Relaxed point defects in Zr3WN6 (Iba2)

Each is one defect in a periodic cell, named by the atoms that it adds and removes. Nearby atoms may have rearranged, and its site needn't be the most stable one. Unless it was free, the lattice is the bulk crystal's, which may come from another functional.

N in place of one Zr atom (N49W8Zr23, charge -3), loosely relaxed in r2SCAN:
80
Lattice="-10.0288 0 0 0 10.0336 0 0 0 -10.0784" pbc="T T T"
Zr -2.632 2.84 -9.972
Zr -7.545 7.084 -9.652
Zr -2.498 8.027 -9.691
Zr -7.439 2.114 -9.639
Zr -5.019 10.011 -9.238
N -1.03 3.131 -8.558
N -6.668 8.729 -8.564
N -1.042 9.085 -8.574
N -8.787 0.831 -8.523
N -3.263 1.287 -8.549
N -3.751 4.145 -8.52
N -6.145 5.909 -8.494
N -8.05 3.643 -8.359
N -1.919 6.399 -8.439
N -6.128 1.374 -8.102
N -3.799 8.696 -8.064
N -8.76 6.379 -7.924
N -1.105 3.825 -7.541
Zr -9.453 2.546 -7.178
Zr -4.562 2.626 -7.201
W -7.644 5.074 -7.199
W -2.656 5.292 -7.166
Zr -5.456 7.548 -7.198
Zr -0.452 7.503 -7.248
W -7.595 10.005 -7.159
W -2.54 0.145 -7.107
N -1.191 1.345 -6.372
N -8.798 8.696 -6.412
N -6.15 3.584 -6.2
N -3.841 6.465 -6.243
N -3.816 0.806 -5.903
N -1.198 5.892 -5.879
N -1.611 8.744 -5.858
N -6.166 9.239 -5.898
N -8.333 1.272 -5.842
N -3.408 3.74 -5.794
N -8.793 4.22 -5.827
N -6.597 6.35 -5.799
Zr -0.007 10 -5.092
Zr -5.046 5.008 -5.024
Zr -2.491 2.157 -4.653
Zr -7.423 2.944 -4.673
Zr -7.46 7.939 -4.661
Zr -2.491 7.135 -4.62
Zr -0.021 5.021 -4.259
Zr -5.068 0.02 -4.232
N -1.537 3.712 -3.621
N -1.143 0.874 -3.502
N -6.688 1.276 -3.497
N -8.305 6.31 -3.478
N -3.319 8.8 -3.513
N -8.9 9.115 -3.508
N -6.113 4.103 -3.44
N -3.883 6 -3.442
N -6.177 8.644 -3.103
N -3.805 1.4 -3.037
N -1.182 6.399 -3.037
N -8.788 3.703 -2.938
Zr -0.429 2.533 -2.226
Zr -5.461 2.586 -2.211
Zr -4.634 7.531 -2.179
Zr -9.584 7.572 -2.189
W -2.531 9.989 -2.197
W -7.711 5.097 -2.062
W -7.549 0.105 -2.03
W -2.477 5.121 -1.991
N -8.782 1.363 -1.351
N -3.845 3.766 -1.403
N -1.205 8.727 -1.358
N -6.207 6.411 -1.221
N -1.252 4.162 -0.972
N -6.188 0.751 -0.86
N -1.589 1.301 -0.859
N -8.849 5.893 -0.874
N -3.826 9.257 -0.869
N -3.298 6.363 -0.794
N -8.37 8.754 -0.814
N -6.607 3.712 -0.743
Zr -0.02 0.015 -0.056
Zr -5.08 5.046 -0.042

N in place of one Zr atom (N49W8Zr23, charge -5), loosely relaxed in r2SCAN:
80
Lattice="-10.0288 0 0 0 10.0336 0 0 0 -10.0784" pbc="T T T"
Zr -5.142 5.005 -10.05
Zr -7.509 2.095 -9.676
Zr -2.496 2.943 -9.729
Zr -7.542 7.179 -9.686
Zr -2.507 8.023 -9.707
Zr -9.937 5.02 -9.301
Zr -5.095 9.988 -9.278
N -8.475 3.682 -8.588
N -6.575 8.743 -8.585
N -8.865 0.852 -8.453
N -3.292 1.283 -8.485
N -3.874 4.112 -8.468
N -6.157 5.982 -8.48
N -1.781 6.32 -8.515
N -1.101 9.108 -8.472
N -6.215 1.367 -8.055
N -8.88 6.406 -8.087
N -1.237 3.676 -8.002
N -3.775 8.677 -7.998
W -2.462 5.122 -7.266
W -2.594 0.088 -7.193
Zr -4.613 2.533 -7.154
Zr -5.457 7.53 -7.221
Zr -0.403 7.552 -7.181
W -7.622 0.144 -7.06
Zr -9.597 2.585 -7.127
W -7.54 5.026 -7.014
N -6.177 3.835 -6.676
N -1.206 1.337 -6.283
N -3.843 6.286 -6.277
N -8.811 8.693 -6.349
N -3.787 0.679 -5.871
N -8.898 4.254 -5.94
N -1.199 5.76 -5.897
N -6.19 9.184 -5.866
N -8.392 1.261 -5.844
N -6.733 6.316 -5.805
N -3.569 3.576 -5.664
N -1.559 8.633 -5.717
Zr -5.092 4.914 -5.087
Zr -0.02 9.959 -5.08
Zr -2.492 7.013 -4.669
Zr -2.488 2.08 -4.644
Zr -7.517 7.964 -4.615
N -6.029 1.969 -4.319
Zr -9.972 4.923 -4.195
Zr -5.095 10.028 -4.25
N -1.498 3.585 -3.61
N -6.853 1.317 -3.517
N -8.378 6.319 -3.485
N -3.33 8.711 -3.489
N -8.893 9.152 -3.463
N -1.201 0.732 -3.405
N -3.871 5.847 -3.403
N -6.165 4.438 -3.297
N -1.214 6.292 -3.022
N -6.209 8.643 -3.046
N -3.808 1.302 -2.883
N -8.895 3.781 -2.695
W -2.553 9.977 -2.275
W -7.559 0.177 -2.19
Zr -5.458 2.587 -2.213
W -7.56 4.996 -2.225
Zr -0.462 2.523 -2.104
Zr -9.615 7.549 -2.088
Zr -4.692 7.525 -2.107
W -2.597 5.142 -2.032
N -8.829 1.383 -1.258
N -3.832 3.692 -1.322
N -1.235 8.661 -1.24
N -6.189 6.451 -1.142
N -6.167 0.863 -0.86
N -1.208 4.176 -0.825
N -8.943 6.003 -0.795
N -3.28 6.313 -0.766
N -8.42 8.797 -0.792
N -3.921 9.102 -0.812
N -1.627 1.323 -0.731
N -6.648 3.721 -0.726
Zr -0.01 10.02 -0.034

N in place of one Zr atom (N49W8Zr23, charge +2, atomic moments summing to 0.7 μB), loosely relaxed in r2SCAN:
80
Lattice="-10.0288 0 0 0 10.0336 0 0 0 -10.0784" pbc="T T T"
Zr -0.054 0.018 -9.981
Zr -5.064 4.993 -10.046
Zr -7.509 2.131 -9.662
Zr -2.486 2.988 -9.668
Zr -7.506 7.008 -9.671
Zr -2.526 7.984 -9.661
Zr -4.936 0.015 -9.363
Zr -9.965 4.998 -9.295
N -8.48 3.69 -8.595
N -6.666 8.736 -8.611
N -3.285 1.277 -8.536
N -3.841 4.115 -8.481
N -6.096 5.999 -8.46
N -1.747 6.305 -8.493
N -1.11 9.082 -8.469
N -8.846 0.862 -8.354
N -8.844 6.4 -8.09
N -3.818 8.697 -8.075
N -6.199 1.299 -8.035
N -1.209 3.668 -7.995
W -7.374 9.891 -7.396
W -2.569 0.121 -7.165
Zr -4.591 2.589 -7.193
Zr -9.625 2.652 -7.16
W -2.417 5.139 -7.201
Zr -5.354 7.485 -7.179
Zr -0.352 7.547 -7.194
W -7.512 5.065 -6.967
N -6.188 3.803 -6.585
N -1.178 1.278 -6.305
N -3.817 6.307 -6.273
N -8.813 8.829 -6.28
N -8.89 4.281 -5.958
N -3.813 0.761 -5.928
N -1.167 5.778 -5.902
N -6.17 9.234 -5.927
N -6.722 6.354 -5.787
N -1.625 8.642 -5.765
N -3.513 3.618 -5.714
N -8.376 1.562 -5.427
Zr -5.048 4.935 -5.102
Zr -0.179 9.875 -5.043
Zr -7.516 8.085 -4.652
N -7.525 1.662 -4.631
Zr -2.513 2.124 -4.634
Zr -2.513 7.039 -4.632
Zr -9.983 4.93 -4.248
Zr -4.833 9.899 -4.233
N -6.675 1.582 -3.829
N -1.424 3.596 -3.625
N -8.338 6.352 -3.497
N -3.401 8.637 -3.524
N -1.205 0.775 -3.366
N -3.872 5.774 -3.388
N -8.902 9.199 -3.362
N -6.13 4.295 -3.312
N -3.851 1.312 -3.03
N -1.2 6.314 -3.034
N -6.244 8.819 -3.023
N -8.782 3.782 -2.711
W -7.615 5.133 -2.251
W -2.404 0.076 -2.079
Zr -5.398 2.611 -2.09
Zr -0.414 2.556 -2.113
Zr -9.709 7.493 -2.131
Zr -4.666 7.549 -2.115
W -2.6 5.135 -2.043
W -7.678 9.888 -1.878
N -8.839 1.288 -1.273
N -3.775 3.678 -1.326
N -1.219 8.724 -1.26
N -6.198 6.388 -1.218
N -6.206 0.832 -0.943
N -1.693 1.289 -0.758
N -1.156 4.141 -0.839
N -8.922 5.97 -0.847
N -3.264 6.323 -0.79
N -3.884 9.12 -0.836
N -8.401 8.726 -0.67
N -6.51 3.661 -0.629

N in place of one Zr atom (N49W8Zr23, charge -2, atomic moments summing to 0.7 μB), loosely relaxed in r2SCAN:
80
Lattice="-10.0288 0 0 0 10.0336 0 0 0 -10.0784" pbc="T T T"
Zr -2.664 2.881 -10.023
Zr -7.561 7.077 -9.661
Zr -2.497 8.016 -9.674
Zr -7.438 2.108 -9.64
Zr -5.022 10.02 -9.245
N -0.928 3.202 -8.669
N -3.237 1.295 -8.555
N -6.674 8.732 -8.559
N -1.042 9.079 -8.57
N -8.792 0.84 -8.508
N -3.74 4.138 -8.539
N -6.169 5.889 -8.474
N -8.052 3.629 -8.351
N -1.953 6.412 -8.405
N -6.109 1.387 -8.123
N -3.802 8.716 -8.043
N -8.78 6.356 -7.92
N -1.065 3.88 -7.722
Zr -0.468 7.499 -7.253
Zr -4.567 2.644 -7.222
W -7.652 5.074 -7.221
Zr -5.467 7.545 -7.191
W -7.585 9.951 -7.161
W -2.561 0.166 -7.144
Zr -9.39 2.469 -7.125
W -2.664 5.316 -7.07
N -1.169 1.378 -6.392
N -8.791 8.686 -6.421
N -6.146 3.576 -6.182
N -3.846 6.491 -6.233
N -3.815 0.822 -5.917
N -1.215 5.865 -5.864
N -6.163 9.235 -5.905
N -8.309 1.255 -5.826
N -3.379 3.766 -5.815
N -8.825 4.174 -5.833
N -6.597 6.347 -5.794
N -1.588 8.737 -5.845
Zr -0.021 9.996 -5.082
Zr -5.063 5.007 -5.015
Zr -2.48 2.153 -4.654
Zr -7.429 2.94 -4.659
Zr -2.479 7.159 -4.586
Zr -7.461 7.936 -4.645
Zr -5.056 0.023 -4.234
Zr -0.006 5 -4.249
N -1.522 3.701 -3.634
N -1.15 0.869 -3.497
N -6.694 1.273 -3.492
N -8.304 6.306 -3.466
N -3.329 8.804 -3.499
N -8.906 9.108 -3.507
N -6.111 4.104 -3.437
N -3.88 5.999 -3.435
N -6.18 8.645 -3.105
N -3.809 1.407 -3.049
N -1.185 6.396 -3.026
N -8.789 3.697 -2.926
Zr -0.428 2.524 -2.223
Zr -5.461 2.581 -2.21
Zr -4.649 7.541 -2.167
Zr -9.584 7.579 -2.185
W -2.524 9.992 -2.173
W -7.707 5.086 -2.053
W -7.543 0.105 -2.034
W -2.491 5.158 -2.008
N -3.865 3.771 -1.411
N -1.211 8.73 -1.356
N -8.783 1.353 -1.348
N -6.215 6.417 -1.201
N -1.279 4.156 -0.987
N -6.188 0.745 -0.865
N -1.6 1.304 -0.851
N -8.852 5.887 -0.875
N -3.829 9.25 -0.86
N -3.296 6.363 -0.795
N -8.377 8.749 -0.808
N -6.614 3.712 -0.735
Zr -0.018 0.004 -0.052
Zr -5.088 5.034 -0.028

N in place of one Zr atom (N49W8Zr23, charge -4, atomic moments summing to 0.7 μB), loosely relaxed in r2SCAN:
80
Lattice="-10.0288 0 0 0 10.0336 0 0 0 -10.0784" pbc="T T T"
Zr -2.577 2.848 -9.931
Zr -2.495 8.037 -9.7
Zr -7.455 2.113 -9.644
Zr -7.533 7.087 -9.642
Zr -5.017 9.998 -9.244
N -6.644 8.72 -8.572
N -1.038 9.092 -8.58
N -8.796 0.82 -8.526
N -3.29 1.275 -8.54
N -1.041 3.116 -8.537
N -3.75 4.138 -8.508
N -6.134 5.902 -8.492
N -8.035 3.638 -8.354
N -1.934 6.427 -8.445
N -6.156 1.352 -8.077
N -3.793 8.694 -8.054
N -8.75 6.384 -7.938
N -1.089 3.887 -7.491
W -7.581 0.033 -7.164
Zr -9.5 2.583 -7.186
Zr -4.569 2.629 -7.186
W -7.641 5.072 -7.199
W -2.595 5.263 -7.198
Zr -5.44 7.538 -7.187
Zr -0.434 7.514 -7.248
W -2.576 0.133 -7.109
N -1.205 1.327 -6.371
N -8.798 8.704 -6.405
N -6.166 3.595 -6.211
N -3.823 6.443 -6.237
N -3.839 0.8 -5.9
N -8.324 1.284 -5.853
N -1.171 5.917 -5.871
N -1.613 8.736 -5.858
N -6.157 9.222 -5.891
N -3.454 3.706 -5.757
N -8.79 4.234 -5.821
N -6.598 6.35 -5.798
Zr -0.011 9.985 -5.117
Zr -5.03 5.009 -5.024
Zr -2.493 2.152 -4.675
Zr -7.423 2.957 -4.673
Zr -7.469 7.947 -4.679
Zr -2.497 7.126 -4.643
Zr -0.024 5.023 -4.263
Zr -5.077 0.013 -4.227
N -1.523 3.695 -3.645
N -1.156 0.846 -3.496
N -6.693 1.283 -3.497
N -8.3 6.316 -3.479
N -3.333 8.794 -3.519
N -8.909 9.121 -3.511
N -6.112 4.104 -3.438
N -3.886 5.994 -3.434
N -6.193 8.651 -3.086
N -3.809 1.395 -3.037
N -1.185 6.396 -3.035
N -8.785 3.704 -2.934
Zr -0.425 2.534 -2.233
Zr -5.453 2.59 -2.204
Zr -4.634 7.535 -2.173
Zr -9.589 7.572 -2.191
W -2.518 10.001 -2.227
W -7.708 5.105 -2.064
W -7.541 0.1 -2.035
W -2.484 5.119 -1.996
N -8.786 1.364 -1.35
N -3.843 3.766 -1.394
N -1.206 8.724 -1.36
N -6.202 6.406 -1.221
N -1.238 4.155 -1.014
N -6.191 0.761 -0.856
N -1.6 1.3 -0.865
N -8.848 5.9 -0.88
N -3.837 9.244 -0.869
N -3.294 6.362 -0.792
N -8.369 8.755 -0.817
N -6.609 3.709 -0.738
Zr -0.024 0.016 -0.063
Zr -5.071 5.039 -0.041

N in place of one W atom (N49W7Zr24, charge +1, atomic moments summing to 1.4 μB), loosely relaxed in r2SCAN:
80
Lattice="-10.0288 0 0 0 10.0336 0 0 0 -10.0784" pbc="T T T"
Zr -5.027 4.978 -10.075
Zr -0.125 9.994 -9.928
Zr -2.459 2.877 -9.659
Zr -7.561 7.088 -9.65
Zr -2.559 7.904 -9.637
Zr -7.421 2.312 -9.402
Zr -0.043 5.007 -9.196
Zr -4.962 9.994 -9.205
N -8.882 1.004 -8.556
N -6.718 8.782 -8.574
N -3.304 1.261 -8.517
N -8.38 3.778 -8.463
N -3.872 4.102 -8.495
N -6.135 5.92 -8.47
N -1.693 6.295 -8.523
N -1.215 9.099 -8.465
N -6.125 1.445 -8.137
N -1.192 3.601 -8.091
N -3.887 8.63 -8.11
N -8.838 6.359 -7.999
Zr -5.461 7.525 -7.255
Zr -9.622 2.532 -7.197
Zr -4.568 2.542 -7.21
Zr -0.471 7.509 -7.236
W -2.569 5.078 -7.051
W -7.596 9.927 -7.091
W -2.477 0.115 -7.036
W -7.546 5.079 -7.008
N -8.834 8.71 -6.471
N -1.244 1.345 -6.368
N -6.229 3.721 -6.362
N -3.79 6.361 -6.385
N -6.228 9.281 -5.953
N -3.823 0.803 -5.882
N -8.861 4.243 -5.861
N -1.182 5.79 -5.87
N -8.407 1.283 -5.826
N -3.357 3.744 -5.814
N -6.672 6.342 -5.828
N -1.665 8.722 -5.844
Zr -5.009 5.055 -5.062
Zr -0.016 9.995 -5.021
Zr -7.484 2.915 -4.681
Zr -2.495 2.104 -4.582
Zr -2.426 7.099 -4.58
Zr -7.528 7.944 -4.602
Zr -5.011 10.019 -4.253
Zr -0.003 4.98 -4.185
N -6.379 1.437 -3.776
N -9.13 8.818 -3.627
N -1.085 0.954 -3.498
N -1.624 3.711 -3.49
N -6.075 4.13 -3.495
N -3.849 5.941 -3.475
N -8.285 6.225 -3.438
N -3.196 8.752 -3.418
N -6.035 8.466 -3.317
N -3.747 1.363 -2.988
N -8.788 3.591 -2.987
N -1.18 6.354 -3.014
Zr -0.439 2.509 -2.253
Zr -5.366 2.63 -2.304
Zr -4.633 7.483 -2.23
W -7.59 5.109 -2.06
Zr -9.656 7.561 -2.131
W -2.498 5.013 -1.96
W -2.583 9.944 -2.048
N -8.632 1.099 -1.531
N -7.513 0.8 -1.345
N -3.744 3.684 -1.342
N -6.255 6.338 -1.266
N -1.316 8.666 -1.271
N -6.375 0.623 -1.049
N -1.521 1.341 -0.79
N -6.537 3.61 -0.786
N -1.168 4.256 -0.822
N -8.832 5.685 -0.796
N -3.362 6.296 -0.791
N -3.906 9.28 -0.835
N -8.823 8.513 -0.424

N in place of one W atom (N49W7Zr24, charge -1), loosely relaxed in r2SCAN:
80
Lattice="-10.0288 0 0 0 10.0336 0 0 0 -10.0784" pbc="T T T"
Zr -5.029 4.989 -10.07
Zr -0.158 0.033 -10.01
Zr -7.498 2.215 -9.57
Zr -2.44 2.911 -9.635
Zr -7.487 7.147 -9.618
Zr -2.535 7.927 -9.622
Zr -5.069 9.999 -9.252
Zr -0.012 5.047 -9.224
N -8.922 0.991 -8.477
N -3.292 1.266 -8.501
N -8.358 3.797 -8.487
N -3.879 4.084 -8.497
N -6.095 6.01 -8.543
N -1.703 6.291 -8.515
N -6.724 8.789 -8.54
N -1.17 9.096 -8.462
N -6.145 1.471 -8.177
N -1.171 3.621 -8.096
N -8.841 6.441 -8.079
N -3.881 8.66 -8.104
Zr -5.462 7.574 -7.252
Zr -9.618 2.516 -7.218
Zr -4.584 2.527 -7.222
Zr -0.471 7.518 -7.235
W -2.522 0.135 -7.052
W -7.554 4.969 -7.011
W -2.57 5.074 -7.024
W -7.64 10 -7.041
N -8.843 8.728 -6.482
N -1.264 1.361 -6.356
N -6.239 3.718 -6.372
N -3.781 6.365 -6.37
N -3.839 0.802 -5.855
N -8.847 4.259 -5.856
N -1.175 5.758 -5.868
N -6.67 6.329 -5.865
N -6.24 9.313 -5.937
N -8.416 1.309 -5.809
N -3.371 3.735 -5.803
N -1.667 8.721 -5.83
Zr -5.032 5.08 -5.031
Zr -0.035 9.991 -5.038
Zr -7.462 2.901 -4.59
Zr -2.395 7.089 -4.592
Zr -7.513 7.924 -4.641
Zr -2.483 2.106 -4.543
Zr -5.064 10.024 -4.223
Zr -0.004 4.97 -4.15
N -6.431 1.393 -3.689
N -9.128 8.818 -3.677
N -1.063 0.948 -3.481
N -1.595 3.691 -3.466
N -6.079 4.136 -3.462
N -3.801 5.905 -3.473
N -8.257 6.231 -3.444
N -5.99 8.364 -3.377
N -3.148 8.735 -3.403
N -8.775 3.612 -2.977
N -1.128 6.385 -3.042
N -3.749 1.34 -2.935
Zr -5.474 2.544 -2.253
Zr -0.343 2.443 -2.206
Zr -4.586 7.472 -2.243
Zr -9.662 7.586 -2.199
W -2.622 9.947 -2.064
W -2.535 4.951 -1.953
W -7.562 5.163 -2.034
N -3.754 3.662 -1.338
N -6.225 6.354 -1.295
N -8.661 1.179 -1.204
N -1.228 8.685 -1.205
N -7.789 0.157 -1.024
N -6.522 0.484 -0.803
N -1.555 1.344 -0.757
N -6.577 3.682 -0.765
N -1.141 4.239 -0.831
N -8.845 5.88 -0.816
N -3.325 6.28 -0.787
N -8.303 8.961 -0.813
N -3.891 9.248 -0.848

N in place of one W atom (N49W7Zr24, charge -3), loosely relaxed in r2SCAN:
80
Lattice="-10.0288 0 0 0 10.0336 0 0 0 -10.0784" pbc="T T T"
Zr -5.004 5.01 -10.057
Zr -0.015 9.977 -10.019
Zr -2.472 2.879 -9.649
Zr -7.601 7.128 -9.636
Zr -2.571 7.931 -9.638
Zr -7.468 2.24 -9.532
Zr -5.103 10.022 -9.276
Zr -0.025 5.019 -9.199
N -6.697 8.788 -8.578
N -8.924 1.017 -8.524
N -3.332 1.255 -8.531
N -8.361 3.797 -8.474
N -3.899 4.054 -8.508
N -6.108 5.948 -8.498
N -1.715 6.294 -8.513
N -1.186 9.112 -8.506
N -6.18 1.42 -8.073
N -1.193 3.613 -8.079
N -3.894 8.643 -8.142
N -8.86 6.393 -8.031
Zr -5.469 7.536 -7.287
Zr -0.468 7.542 -7.274
Zr -9.612 2.511 -7.225
Zr -4.583 2.512 -7.213
W -2.506 0.115 -7.068
W -7.534 4.982 -7.016
W -2.542 5.08 -7.004
W -7.573 9.986 -7.039
N -8.831 8.725 -6.502
N -1.255 1.338 -6.403
N -6.224 3.719 -6.375
N -3.777 6.366 -6.37
N -3.832 0.788 -5.883
N -8.85 4.257 -5.866
N -1.17 5.766 -5.858
N -1.676 8.715 -5.866
N -6.226 9.271 -5.941
N -8.412 1.295 -5.835
N -3.369 3.73 -5.803
N -6.669 6.329 -5.849
Zr -0.014 9.979 -5.055
Zr -5.031 5.077 -5.028
Zr -7.465 2.908 -4.608
Zr -2.404 7.105 -4.555
Zr -7.541 7.905 -4.612
Zr -2.498 2.089 -4.537
Zr -5.041 10.024 -4.234
Zr -10.001 4.959 -4.139
N -6.398 1.42 -3.752
N -9.177 8.787 -3.678
N -1.032 0.968 -3.524
N -6.111 4.165 -3.46
N -3.833 5.937 -3.49
N -1.643 3.697 -3.447
N -8.301 6.215 -3.438
N -6.028 8.394 -3.358
N -3.197 8.757 -3.435
N -8.806 3.537 -3.055
N -3.754 1.371 -3.005
N -1.176 6.33 -2.989
Zr -4.589 7.502 -2.268
Zr -0.363 2.442 -2.215
Zr -5.43 2.515 -2.248
Zr -9.628 7.539 -2.14
W -2.485 4.952 -1.956
W -7.466 5.139 -2.002
W -2.566 9.936 -1.995
N -7.535 0.621 -1.53
N -3.752 3.665 -1.324
N -6.246 6.404 -1.287
N -1.322 8.673 -1.305
N -8.576 1.352 -1.217
N -6.354 0.917 -0.882
N -3.91 9.264 -0.851
N -1.573 1.314 -0.802
N -6.572 3.743 -0.77
N -1.16 4.23 -0.806
N -8.815 5.661 -0.798
N -3.354 6.294 -0.794
N -8.789 8.49 -0.494

N in place of one W atom (N49W7Zr24, charge -5), loosely relaxed in r2SCAN:
80
Lattice="-10.0288 0 0 0 10.0336 0 0 0 -10.0784" pbc="T T T"
Zr -5.029 5.017 -10.063
Zr -9.979 10.026 -10.062
Zr -2.477 2.859 -9.651
Zr -7.478 2.175 -9.614
Zr -7.602 7.139 -9.632
Zr -2.555 7.925 -9.624
Zr -5.168 0.014 -9.287
Zr -0.022 4.994 -9.188
N -3.352 1.27 -8.52
N -8.344 3.776 -8.465
N -3.849 4.12 -8.451
N -6.141 5.898 -8.471
N -1.674 6.298 -8.54
N -6.712 8.748 -8.549
N -1.197 9.14 -8.462
N -8.893 0.933 -8.436
N -1.174 3.573 -8.088
N -3.897 8.63 -8.135
N -6.205 1.397 -7.982
N -8.857 6.38 -8.017
Zr -5.471 7.564 -7.264
Zr -9.575 2.502 -7.211
Zr -0.479 7.485 -7.226
W -2.413 0.081 -7.129
Zr -4.592 2.418 -7.138
W -7.509 4.977 -7.072
W -2.644 5.004 -7.045
W -7.611 9.997 -7.038
N -8.845 8.708 -6.474
N -1.223 1.327 -6.412
N -6.198 3.732 -6.365
N -3.796 6.337 -6.381
N -3.791 0.799 -5.886
N -8.84 4.238 -5.871
N -1.162 5.8 -5.86
N -6.221 9.222 -5.945
N -8.409 1.283 -5.782
N -3.336 3.72 -5.785
N -6.672 6.325 -5.826
N -1.695 8.71 -5.835
Zr -5.065 5.091 -5.009
Zr -0.015 9.969 -5.03
Zr -7.466 2.94 -4.634
Zr -2.394 7.065 -4.562
Zr -7.522 7.91 -4.599
Zr -2.487 2.069 -4.508
Zr -4.985 9.997 -4.299
Zr -10.01 4.977 -4.158
N -6.236 1.473 -3.975
N -9.156 8.802 -3.65
N -1.003 0.995 -3.525
N -3.848 5.933 -3.486
N -1.669 3.718 -3.445
N -6.126 4.175 -3.442
N -8.309 6.227 -3.428
N -3.16 8.733 -3.407
N -6.016 8.408 -3.348
N -3.738 1.343 -2.96
N -8.799 3.572 -3.048
N -1.181 6.337 -2.98
Zr -5.526 2.458 -2.261
Zr -0.339 2.457 -2.162
Zr -4.602 7.493 -2.241
Zr -9.638 7.55 -2.128
W -2.514 4.921 -1.964
W -7.502 5.119 -1.989
W -2.612 9.915 -1.982
N -7.35 1.347 -1.569
N -3.793 3.651 -1.316
N -6.248 6.413 -1.258
N -1.306 8.685 -1.25
N -8.69 1.334 -1.192
N -6.361 0.759 -0.772
N -1.579 1.321 -0.782
N -1.185 4.239 -0.796
N -8.84 5.667 -0.794
N -3.368 6.285 -0.785
N -3.919 9.228 -0.84
N -6.584 3.78 -0.746
N -8.748 8.501 -0.51

N in place of one W atom (N49W7Zr24, charge -2, atomic moments summing to 0.7 μB), loosely relaxed in r2SCAN:
80
Lattice="-10.0288 0 0 0 10.0336 0 0 0 -10.0784" pbc="T T T"
Zr -5.012 4.995 -10.061
Zr -0.047 9.958 -9.999
Zr -2.465 2.879 -9.656
Zr -7.598 7.129 -9.642
Zr -2.565 7.914 -9.635
Zr -7.465 2.254 -9.493
Zr -0.031 5.011 -9.199
Zr -5.049 9.994 -9.228
N -6.685 8.782 -8.578
N -8.911 1.01 -8.537
N -3.313 1.253 -8.523
N -8.361 3.78 -8.477
N -3.887 4.063 -8.507
N -6.12 5.931 -8.491
N -1.711 6.286 -8.515
N -1.186 9.096 -8.498
N -6.156 1.433 -8.108
N -1.189 3.605 -8.083
N -3.886 8.632 -8.124
N -8.857 6.382 -8.032
Zr -5.476 7.524 -7.28
Zr -0.468 7.524 -7.262
Zr -9.617 2.512 -7.22
Zr -4.572 2.524 -7.216
W -2.5 0.113 -7.054
W -7.526 4.999 -7.012
W -2.549 5.08 -7.011
W -7.587 9.97 -7.043
N -8.832 8.715 -6.499
N -1.251 1.337 -6.396
N -6.226 3.718 -6.383
N -3.78 6.364 -6.377
N -3.832 0.789 -5.884
N -8.852 4.251 -5.872
N -1.174 5.772 -5.862
N -1.668 8.716 -5.856
N -6.229 9.271 -5.942
N -8.407 1.288 -5.843
N -3.367 3.733 -5.804
N -6.674 6.328 -5.843
Zr -5.022 5.076 -5.039
Zr -0.014 9.98 -5.047
Zr -2.496 2.089 -4.552
Zr -7.47 2.903 -4.62
Zr -2.409 7.108 -4.554
Zr -7.535 7.916 -4.605
Zr -10.008 4.967 -4.153
Zr -5.045 10.028 -4.233
N -6.404 1.42 -3.747
N -9.161 8.801 -3.663
N -1.031 0.976 -3.527
N -1.643 3.705 -3.46
N -6.102 4.164 -3.482
N -3.839 5.941 -3.489
N -8.297 6.217 -3.433
N -3.204 8.757 -3.425
N -6.043 8.415 -3.335
N -3.749 1.372 -3.011
N -8.806 3.549 -3.041
N -1.178 6.335 -2.993
Zr -5.403 2.577 -2.304
Zr -4.607 7.498 -2.261
Zr -0.4 2.47 -2.237
Zr -9.632 7.549 -2.134
W -2.492 4.977 -1.955
W -7.505 5.131 -2.013
W -2.582 9.936 -1.997
N -7.514 0.724 -1.462
N -3.745 3.671 -1.326
N -6.253 6.376 -1.282
N -1.334 8.671 -1.295
N -8.59 1.342 -1.247
N -6.353 0.838 -0.924
N -1.564 1.315 -0.806
N -6.564 3.689 -0.788
N -1.164 4.24 -0.814
N -8.82 5.661 -0.797
N -3.362 6.295 -0.79
N -3.92 9.269 -0.84
N -8.777 8.508 -0.502

N in place of one W atom (N49W7Zr24, charge -4, atomic moments summing to 0.7 μB), loosely relaxed in r2SCAN:
80
Lattice="-10.0288 0 0 0 10.0336 0 0 0 -10.0784" pbc="T T T"
Zr -5.032 5.004 -10.063
Zr -9.992 10.004 -10.047
Zr -2.471 2.854 -9.656
Zr -7.605 7.135 -9.637
Zr -2.557 7.924 -9.631
Zr -7.487 2.191 -9.518
Zr -5.132 10.029 -9.274
Zr -0.032 4.999 -9.189
N -3.347 1.26 -8.525
N -8.366 3.773 -8.47
N -3.855 4.109 -8.457
N -6.145 5.902 -8.47
N -1.689 6.295 -8.533
N -6.712 8.755 -8.549
N -1.192 9.131 -8.465
N -8.903 0.96 -8.438
N -1.183 3.579 -8.087
N -3.904 8.624 -8.146
N -6.178 1.413 -8.037
N -8.863 6.382 -8.02
Zr -5.476 7.556 -7.269
Zr -4.578 2.446 -7.154
Zr -9.596 2.518 -7.196
Zr -0.486 7.487 -7.231
W -2.42 0.089 -7.111
W -7.508 4.999 -7.049
W -2.635 5.021 -7.044
W -7.623 9.972 -7.029
N -8.847 8.701 -6.476
N -1.229 1.329 -6.405
N -6.205 3.731 -6.376
N -3.8 6.34 -6.379
N -3.792 0.795 -5.891
N -8.843 4.239 -5.871
N -1.171 5.791 -5.862
N -6.228 9.233 -5.945
N -8.408 1.275 -5.785
N -3.344 3.723 -5.785
N -6.682 6.323 -5.828
N -1.693 8.711 -5.837
Zr -5.057 5.081 -5.007
Zr -0.015 9.97 -5.023
Zr -7.465 2.934 -4.634
Zr -2.396 7.064 -4.561
Zr -7.525 7.909 -4.588
Zr -2.487 2.077 -4.514
Zr -4.982 9.997 -4.297
Zr -10.01 4.976 -4.158
N -6.232 1.47 -3.974
N -9.152 8.805 -3.647
N -1.001 0.998 -3.522
N -3.845 5.927 -3.484
N -1.657 3.715 -3.448
N -6.125 4.173 -3.448
N -8.307 6.226 -3.423
N -3.155 8.731 -3.406
N -6.013 8.408 -3.346
N -3.728 1.342 -2.964
N -8.794 3.574 -3.042
N -1.182 6.334 -2.982
Zr -5.503 2.471 -2.272
Zr -0.35 2.463 -2.182
Zr -4.606 7.484 -2.241
Zr -9.638 7.544 -2.128
W -2.513 4.929 -1.959
W -7.509 5.108 -1.989
W -2.611 9.912 -1.993
N -7.349 1.329 -1.585
N -3.787 3.648 -1.317
N -6.25 6.398 -1.26
N -1.31 8.682 -1.251
N -8.643 1.35 -1.169
N -6.366 0.804 -0.802
N -1.552 1.319 -0.782
N -1.181 4.233 -0.799
N -8.84 5.666 -0.793
N -3.365 6.281 -0.785
N -3.929 9.234 -0.847
N -6.589 3.756 -0.743
N -8.743 8.507 -0.521
